Relaxed point defects in BeBi2Ta2O9 (Cc)

Each is one defect in a periodic cell, named by the atoms that it adds and removes. Nearby atoms may have rearranged, and its site needn't be the most stable one. Unless it was free, the lattice is the bulk crystal's, which may come from another functional.

One interstitial Cu atom (Be8Bi16CuO72Ta16, charge +1), loosely relaxed in r2SCAN:
113
Lattice="0.4769 0 11.0479 0.2384 9.8474 5.5239 -13.0633 2.4619 -0.3305" pbc="T T T"
O -3.557 1.994 0.88
Ta -1.85 1.234 1.14
Ta -11.097 3.703 1.166
O 0.04 0.353 1.282
Bi -4.868 3.599 1.817
O -1.054 2.867 2.024
O -10.63 2.149 2.268
O -5.78 1.879 2.663
O -2.227 5.221 2.745
O -6.933 4.283 2.765
O -11.772 4.51 2.98
O -3.412 2.941 3.63
O -12.88 7.028 3.723
Be -12.881 8.594 3.73
Ta -1.706 3.695 3.901
Ta -10.968 6.131 3.943
O -9.249 5.389 3.968
Be 0.175 1.208 4.053
Bi -4.741 1.368 4.553
Bi -4.775 6.264 4.586
Bi -7.735 3.749 4.745
Bi -7.776 8.738 4.712
O -0.932 2.054 4.79
O -0.93 6.974 4.792
O -10.501 2.768 5.027
O -10.477 7.679 5.065
O -5.604 3.132 5.396
O -5.666 8.013 5.423
O -2.12 4.627 5.507
O -6.847 5.539 5.497
O -2.136 9.554 5.506
O -6.859 10.511 5.456
O -11.656 10.252 5.749
O -11.657 5.331 5.751
O -3.319 1.983 6.419
O -3.313 6.904 6.409
Ta -1.607 1.229 6.663
Ta -10.852 3.675 6.66
O -9.13 4.401 6.695
Ta -1.605 6.156 6.664
Ta -10.844 8.631 6.683
O -9.124 9.357 6.718
O 0.284 0.339 6.798
Be 0.282 3.709 6.813
O 0.29 5.276 6.817
Be 0.293 8.635 6.822
Bi -4.652 3.6 7.331
Bi -4.654 8.52 7.306
Bi -7.654 11.022 7.442
O -0.832 2.87 7.55
Bi -7.675 6.03 7.451
O -0.816 7.789 7.556
O -10.386 2.155 7.812
O -10.383 7.072 7.824
O -5.57 1.886 8.214
O -5.574 6.819 8.193
O -6.685 9.298 8.214
O -6.703 4.329 8.28
O -2.013 5.215 8.271
O -2.022 10.135 8.267
O -11.61 4.49 8.471
O -11.522 9.42 8.517
O -3.214 2.94 9.175
O -3.196 7.839 9.172
Ta -1.52 3.685 9.424
O -9.134 5.24 9.361
Ta -10.855 6.085 9.383
Ta -1.493 8.614 9.424
O -8.992 10.4 9.447
Ta -10.739 11.065 9.436
Be 0.36 1.185 9.565
O 0.402 4.573 9.573
Be 0.406 6.144 9.576
O 0.402 9.488 9.569
Bi -4.553 1.355 10.091
Bi -4.564 6.301 10.07
Bi -7.491 3.709 10.214
Bi -7.461 8.87 10.208
O -0.721 2.05 10.305
O -0.698 6.983 10.312
O -10.254 2.763 10.573
O -10.188 7.588 10.624
Cu -8.52 6.548 10.73
O -5.427 3.123 10.955
O -1.881 4.627 11.032
O -6.792 5.612 10.985
O -5.42 8.037 10.954
O -1.9 9.556 11.026
O -6.565 10.582 11.048
O -11.441 5.32 11.249
O -11.406 10.241 11.254
O -3.069 6.916 11.93
O -12.515 7.742 11.989
Be -12.526 11.081 12
O -8.911 4.458 12.226
Ta -1.368 6.162 12.184
Ta -10.604 8.63 12.243
O -8.904 9.395 12.219
Be 0.533 3.714 12.34
Bi -4.411 8.515 12.863
Bi -7.432 10.989 13.035
O -0.574 7.788 13.076
Bi -7.402 6.058 13.179
O -10.106 7.085 13.367
O -5.29 6.773 13.72
O -6.482 9.239 13.779
O -1.764 10.136 13.795
O -11.287 9.423 14.026
O -2.956 7.85 14.697
Ta -1.255 8.601 14.953
O -8.787 10.337 15.002
Ta -10.501 11.081 14.987
O 0.637 9.475 15.104

One interstitial Cu atom (Be8Bi16CuO72Ta16, charge +3), loosely relaxed in r2SCAN:
113
Lattice="0.4769 0 11.0479 0.2384 9.8474 5.5239 -13.0633 2.4619 -0.3305" pbc="T T T"
O -3.572 1.964 0.925
Ta -1.865 1.239 1.164
Ta -11.099 3.667 1.168
O -9.324 4.308 1.212
O 0.045 0.345 1.308
Bi -4.879 3.639 1.753
O -1.052 2.852 2.046
O -10.629 2.112 2.28
O -5.858 2.002 2.694
O -6.81 4.563 2.794
O -2.246 5.213 2.752
O -11.759 4.502 2.985
O -3.462 2.947 3.703
Be -12.878 3.647 3.694
Be -12.864 8.581 3.762
Ta -1.735 3.716 3.885
Ta -10.978 6.146 3.941
O -9.236 5.466 3.956
O 0.157 4.554 4.06
Bi -4.929 6.446 4.345
Bi -4.742 1.317 4.46
Bi -7.763 3.82 4.625
O -0.935 2.017 4.775
O -0.942 6.972 4.787
Bi -7.88 8.758 4.786
O -10.524 2.782 5.034
O -10.51 7.719 5.043
O -5.752 8.043 5.422
O -5.845 2.794 5.521
O -2.099 4.58 5.533
O -6.719 5.444 5.515
O -2.121 9.53 5.531
O -6.889 10.506 5.496
O -11.665 10.267 5.732
O -11.647 5.353 5.768
O -3.386 6.849 6.298
O -3.312 1.846 6.389
Be -12.717 6.224 6.539
Ta -1.493 1.353 6.612
Ta -10.831 3.71 6.686
O -9.088 4.375 6.674
Ta -1.676 6.121 6.675
Ta -10.867 8.63 6.698
O -9.135 9.374 6.726
O 0.282 0.356 6.791
O 0.271 5.316 6.819
Be 0.293 8.627 6.835
Bi -4.723 3.533 7.272
Bi -4.659 8.47 7.308
Bi -7.649 6.027 7.411
Bi -7.68 11.071 7.438
O -0.844 7.779 7.539
O -0.805 2.902 7.561
O -10.405 2.149 7.801
O -10.394 7.078 7.797
O -6.678 4.345 8.238
O -5.605 6.819 8.23
O -5.662 1.907 8.254
O -2.045 5.219 8.284
O -6.689 9.373 8.272
O -2.007 10.136 8.298
O -11.532 4.519 8.495
O -11.517 9.431 8.516
O -3.213 2.92 9.145
O -3.184 7.817 9.16
Be -12.631 8.568 9.232
Be -12.635 3.713 9.268
O -9.01 5.434 9.444
Ta -1.483 8.554 9.376
Ta -1.531 3.679 9.454
Ta -10.731 6.149 9.45
O -8.963 10.404 9.535
Ta -10.748 11.077 9.466
O 0.394 4.544 9.567
O 0.408 9.464 9.576
Bi -7.706 8.682 10.03
Bi -4.632 1.335 10.085
Bi -4.602 6.207 10.085
Bi -7.538 3.805 10.18
O -0.715 2.05 10.324
O -0.678 6.938 10.303
O -10.284 2.781 10.554
O -10.25 7.705 10.569
O -5.384 8.03 10.833
O -5.451 3.097 10.964
O -6.641 5.559 10.979
O -1.92 4.592 11.063
O -1.867 9.457 11.066
O -11.386 5.312 11.274
O -11.418 10.249 11.275
O -6.54 10.035 11.371
O -2.999 6.889 11.907
Be -12.49 6.123 12.041
O -12.527 7.691 12.006
Ta -1.265 6.093 12.166
Ta -10.595 8.632 12.228
Be 0.521 8.632 12.325
O -8.902 9.354 12.278
Cu -6.042 8.575 12.441
Bi -3.415 8.826 12.635
Bi -7.577 6.026 12.926
Bi -7.553 11.125 13.014
O -0.585 7.767 13.061
O -10.163 7.06 13.335
O -5.503 7.136 13.457
O -1.741 10.091 13.702
O -6.557 9.433 13.913
O -11.297 9.432 14.043
O -2.934 7.971 14.601
Ta -1.153 8.618 15.018
O -8.751 10.428 14.976
Ta -10.504 11.074 14.982
O 0.632 9.525 15.087

One interstitial Cu atom (Be8Bi16CuO72Ta16, charge -1), relaxed in r2SCAN:
113
Lattice="0.4769 0 11.0479 0.2384 9.8474 5.5239 -13.0633 2.4619 -0.3305" pbc="T T T"
O -3.553 1.98 0.936
O -12.983 2.828 0.937
Ta -1.846 1.255 1.102
Ta -11.078 3.714 1.148
Bi -4.954 3.632 1.872
O -1.05 2.9 2.013
O -10.577 2.174 2.27
O -7.018 4.311 2.663
O -2.22 5.254 2.677
O -5.856 1.907 2.755
O -11.791 4.521 2.94
Cu -4.053 6.01 3.049
O -3.423 2.941 3.655
Be -12.884 3.683 3.694
Be -12.879 8.617 3.692
Ta -1.726 3.699 3.879
O -9.33 5.323 3.89
Ta -10.982 6.15 3.905
O 0.17 4.591 4.025
Bi -4.83 1.389 4.622
Bi -7.902 3.754 4.62
O -0.917 2.088 4.76
O -0.914 6.994 4.765
Bi -7.71 8.617 4.765
O -10.472 2.789 5.028
O -10.446 7.676 5.03
Bi -4.912 5.735 5.321
O -7.143 5.584 5.354
O -5.705 3.126 5.503
O -2.111 4.67 5.48
O -2.117 9.59 5.472
O -6.792 10.386 5.513
O -5.753 7.811 5.606
O -11.647 5.343 5.728
O -11.618 10.263 5.736
O -3.3 2.028 6.412
O -3.209 7.044 6.416
O -12.745 2.828 6.45
Be -12.745 6.19 6.476
O -12.732 7.753 6.467
Be -12.723 11.116 6.479
Ta -1.61 1.262 6.642
Ta -1.574 6.199 6.641
Ta -10.867 3.698 6.692
O -9.137 4.407 6.694
Ta -10.821 8.62 6.662
O -9.094 9.336 6.697
Bi -4.721 8.521 7.365
Bi -7.673 10.993 7.432
O -0.79 2.892 7.536
Bi -4.695 3.588 7.476
Bi -7.723 6.021 7.466
O -0.748 7.803 7.551
O -10.35 2.145 7.789
O -10.345 7.072 7.787
O -6.762 4.273 8.213
O -2.004 5.205 8.222
O -6.739 9.279 8.249
O -5.577 1.726 8.262
O -5.575 6.797 8.278
O -1.955 10.147 8.25
O -11.526 4.515 8.49
O -11.47 9.441 8.482
O -3.128 7.822 9.126
O -12.616 7.048 9.221
Be -12.586 8.61 9.209
O -12.615 11.969 9.232
O -3.126 2.877 9.274
Be -12.629 3.674 9.253
Ta -1.475 3.701 9.394
O -9.024 5.397 9.411
Ta -10.73 6.164 9.445
Ta -1.479 8.631 9.393
O -8.974 10.397 9.448
Ta -10.715 11.093 9.441
Bi -4.554 1.319 10.157
Bi -7.564 3.795 10.221
Bi -4.572 6.322 10.163
Bi -7.513 8.762 10.206
O -0.652 2.077 10.323
O -0.608 6.996 10.277
O -10.216 7.7 10.55
O -10.236 2.778 10.551
O -5.343 8.207 10.744
O -6.698 5.612 10.909
O -5.475 3.074 10.96
O -1.856 4.676 10.994
O -1.861 9.598 10.995
O -6.619 10.498 11.063
O -11.402 5.355 11.251
O -11.37 10.274 11.256
O -2.919 7.105 11.799
Be -12.516 6.187 12
O -12.498 7.752 11.976
Be -12.477 11.115 12.014
Ta -1.302 6.215 12.089
O -8.885 4.447 12.17
Ta -10.583 8.625 12.205
O -8.865 9.331 12.237
Bi -4.452 8.616 12.758
Bi -7.349 6.106 12.927
O -5.192 6.671 13.034
O -0.512 7.813 13.072
Bi -7.403 10.919 13.077
O -10.132 7.077 13.315
O -6.484 9.086 13.782
O -1.703 10.199 13.778
O -11.267 9.435 14.015
O -2.95 7.961 14.544
O -12.386 11.965 14.754
Ta -1.261 8.622 14.914
O -8.761 10.328 15.018
Ta -10.471 11.074 14.966

One interstitial Cu atom (Be8Bi16CuO72Ta16, atomic moments summing to 0.9 μB), loosely relaxed in r2SCAN:
113
Lattice="0.4769 0 11.0479 0.2384 9.8474 5.5239 -13.0633 2.4619 -0.3305" pbc="T T T"
O -3.556 1.965 0.894
O -12.992 2.827 0.944
Ta -1.837 1.249 1.098
Ta -11.074 3.707 1.152
Bi -4.954 3.566 1.803
O -1.054 2.89 2.015
O -10.59 2.164 2.272
O -5.836 1.862 2.716
O -6.98 4.308 2.699
O -2.218 5.25 2.697
O -11.78 4.519 2.951
O -3.437 2.962 3.639
Be -12.878 3.684 3.707
Be -12.879 8.609 3.698
Ta -1.725 3.692 3.885
O -9.3 5.355 3.899
Ta -10.976 6.147 3.909
O 0.167 4.581 4.034
Bi -4.808 1.382 4.6
Bi -7.87 3.762 4.635
Bi -7.738 8.658 4.717
O -0.923 2.08 4.765
O -0.917 6.989 4.77
O -10.475 2.784 5.034
O -10.46 7.682 5.032
Bi -4.879 5.862 5.187
O -7.075 5.568 5.403
O -5.692 3.124 5.465
O -2.135 4.672 5.479
O -5.713 7.86 5.546
O -2.103 9.573 5.487
O -6.778 10.378 5.512
O -11.643 5.342 5.731
O -11.622 10.262 5.738
O -3.3 2.018 6.406
O -3.227 7.022 6.429
O -12.749 2.832 6.458
Be -12.744 6.184 6.48
O -12.742 7.75 6.468
Be -12.729 11.112 6.48
Ta -1.605 1.248 6.649
Ta -1.569 6.189 6.641
Ta -10.858 3.7 6.69
O -9.131 4.414 6.707
Ta -10.823 8.62 6.666
O -9.094 9.327 6.685
Bi -4.708 8.56 7.34
Bi -4.672 3.577 7.417
Bi -7.671 10.969 7.429
O -0.795 2.889 7.536
Bi -7.725 6.031 7.476
O -0.763 7.805 7.554
O -10.355 2.147 7.79
O -10.35 7.075 7.796
O -5.569 1.793 8.219
O -6.726 4.312 8.234
O -1.991 5.216 8.237
O -5.544 6.795 8.202
O -6.733 9.253 8.253
O -1.978 10.161 8.255
O -11.518 4.519 8.495
O -11.484 9.442 8.484
O -3.154 2.906 9.224
Be -12.628 3.674 9.243
O -12.625 7.046 9.222
O -3.148 7.852 9.157
Be -12.605 8.608 9.198
O -12.627 11.967 9.236
Ta -1.474 3.694 9.393
O -9.007 5.426 9.446
Ta -1.482 8.656 9.385
Ta -10.715 11.086 9.442
Ta -10.73 6.161 9.451
O -8.98 10.382 9.455
Bi -4.537 1.3 10.103
Bi -4.545 6.295 10.074
Bi -7.542 3.805 10.221
Bi -7.52 8.751 10.218
O -0.664 2.071 10.312
O -0.639 6.99 10.282
O -10.239 2.778 10.554
O -10.231 7.705 10.562
O -5.388 8.087 10.835
O -5.459 3.035 10.932
O -1.855 4.654 11.002
O -6.604 5.559 10.973
O -1.863 9.577 11.012
O -6.594 10.476 11.053
O -11.401 5.35 11.258
O -11.384 10.27 11.258
O -2.992 6.98 11.897
Be -12.512 6.176 12.013
O -12.512 7.744 11.993
Be -12.484 11.118 12.017
Ta -1.274 6.204 12.072
O -8.878 4.426 12.188
Ta -10.581 8.634 12.211
O -8.873 9.359 12.236
Bi -4.51 8.638 12.798
Bi -7.377 6.067 12.953
Bi -7.431 10.981 13.023
O -0.533 7.81 13.06
O -10.131 7.081 13.32
O -5.296 6.785 13.436
Cu -3.545 6.037 13.811
O -6.495 9.206 13.772
O -1.71 10.2 13.789
O -11.273 9.435 14.017
O -2.951 7.965 14.593
O -12.383 11.963 14.753
Ta -1.262 8.616 14.921
O -8.753 10.346 15.004
Ta -10.479 11.077 14.968

One interstitial Cu atom (Be8Bi16CuO72Ta16, charge +2, atomic moments summing to 0.9 μB), loosely relaxed in r2SCAN:
113
Lattice="0.4769 0 11.0479 0.2384 9.8474 5.5239 -13.0633 2.4619 -0.3305" pbc="T T T"
O -3.553 2.004 0.873
Ta -1.848 1.236 1.134
Ta -11.098 3.709 1.17
O 0.046 0.355 1.284
Bi -4.855 3.597 1.813
O -1.051 2.867 2.024
O -10.612 2.153 2.273
O -5.773 1.877 2.653
O -2.207 5.221 2.737
O -6.935 4.264 2.778
O -11.763 4.509 2.983
O -3.413 2.947 3.63
Be -12.884 3.671 3.726
O -12.87 7.027 3.721
Be -12.878 8.594 3.736
Ta -1.702 3.696 3.899
Ta -10.967 6.137 3.942
O -9.23 5.404 3.965
Bi -4.728 1.367 4.54
Bi -4.767 6.258 4.592
Bi -7.778 8.74 4.725
O -0.93 2.057 4.789
Bi -7.731 3.733 4.771
O -0.926 6.976 4.791
O -10.483 2.764 5.023
O -10.474 7.682 5.061
O -5.617 3.11 5.397
O -5.669 8.006 5.423
O -2.114 4.631 5.503
O -6.84 5.529 5.499
O -2.134 9.556 5.503
O -6.863 10.508 5.474
O -11.654 5.328 5.745
O -11.651 10.254 5.748
O -3.322 1.983 6.42
O -3.308 6.913 6.406
Ta -10.851 3.666 6.648
Ta -1.61 1.231 6.664
O -9.136 4.413 6.713
Ta -1.6 6.156 6.663
Ta -10.843 8.632 6.681
O -9.12 9.348 6.728
O 0.29 0.342 6.794
Be 0.281 3.708 6.802
O 0.292 5.276 6.816
Be 0.293 8.635 6.82
Bi -4.671 3.592 7.324
Bi -4.64 8.518 7.293
Bi -7.664 6.041 7.433
Bi -7.653 11.024 7.451
O -0.826 2.871 7.555
O -0.813 7.789 7.558
O -10.383 2.154 7.812
O -10.4 7.06 7.818
O -5.592 1.884 8.222
O -5.565 6.816 8.181
O -6.728 4.325 8.269
O -2.013 5.215 8.27
O -6.683 9.304 8.255
O -2.024 10.139 8.263
O -11.598 4.483 8.479
O -11.521 9.422 8.514
O -3.231 2.939 9.174
O -3.196 7.84 9.17
Ta -1.543 3.679 9.418
O -9.127 5.309 9.431
Ta -10.923 6.089 9.364
Ta -1.491 8.624 9.421
Ta -10.736 11.061 9.431
O -8.992 10.368 9.459
Be 0.353 1.177 9.561
O 0.4 4.59 9.58
Be 0.392 6.164 9.564
O 0.411 9.486 9.57
Bi -4.571 1.352 10.101
Bi -4.554 6.316 10.058
Bi -7.498 3.686 10.197
Bi -7.445 8.896 10.216
O -0.72 2.054 10.298
O -0.703 6.991 10.313
O -10.243 2.77 10.574
O -10.131 7.536 10.621
Cu -8.5 6.563 10.738
O -6.851 5.637 10.942
O -5.423 8.045 10.948
O -5.442 3.141 10.953
O -1.879 4.629 11.027
O -1.896 9.56 11.023
O -6.581 10.585 11.04
O -11.447 5.314 11.246
O -11.402 10.238 11.252
O -3.077 6.916 11.933
O -12.491 7.74 11.966
Be -12.529 11.083 11.992
O -8.914 4.478 12.219
Ta -1.376 6.171 12.176
O -8.907 9.36 12.203
Be 0.533 3.711 12.338
Ta -10.627 8.638 12.265
Bi -4.423 8.519 12.874
O -0.57 7.786 13.073
Bi -7.445 10.974 13.051
Bi -7.399 6.022 13.236
O -10.097 7.078 13.356
O -5.303 6.761 13.725
O -6.493 9.223 13.779
O -1.758 10.136 13.794
O -11.279 9.417 14.022
O -2.961 7.847 14.693
Ta -1.258 8.599 14.951
O -8.786 10.339 15
Ta -10.498 11.095 14.994
O 0.641 9.469 15.105
